Relaxed crystal structures

Y5Mo2O12 (C2/m), relaxed in r2SCAN+U:
{"group": "C2/m", "cell": {"a": 12.273, "b": 5.713, "c": 7.51, "beta": 108.03}, "sites": [["Y", "2a", 0, 0, 0], ["Y", "4i", 0.3056, 0, 0.1397], ["Y", "4i", 0.3148, 0, 0.6776], ["Mo", "4h", 0, 0.2171, 0.5], ["O", "4i", 0.0004, 0, 0.2953], ["O", "4i", 0.4993, 0, 0.3188], ["O", "8j", 0.1549, 0.2521, 0.0752], ["O", "8j", 0.1632, 0.2552, 0.5823]]}

MnMo2O6 (P42/mnm), relaxed in r2SCAN+U:
{"group": "P4_2/mnm", "cell": {"a": 4.636, "c": 9.561}, "sites": [["Mn", "2a", 0, 0, 0], ["Mo", "4e", 0, 0, 0.3385], ["O", "4f", 0.3097, 0.3097, 0], ["O", "8j", 0.2861, 0.2861, 0.3219]]}

MnMoO4 (Cmmm), relaxed in r2SCAN+U:
{"group": "Cmmm", "cell": {"a": 6.411, "b": 6.334, "c": 3.158}, "sites": [["Mn", "2a", 0, 0, 0], ["Mo", "2c", 0.5, 0, 0.5], ["O", "4h", 0.2067, 0, 0.5], ["O", "4i", 0, 0.3003, 0]]}

MnMo2O6 (Pnnm), relaxed in r2SCAN+U:
{"group": "Pnnm", "cell": {"a": 14.129, "b": 4.649, "c": 3.136}, "sites": [["Mn", "2a", 0, 0, 0], ["Mo", "4g", 0.3378, 0.012, 0], ["O", "4g", 0.1094, 0.2988, 0], ["O", "4g", 0.4298, 0.2783, 0], ["O", "4g", 0.2349, 0.6864, 0]]}
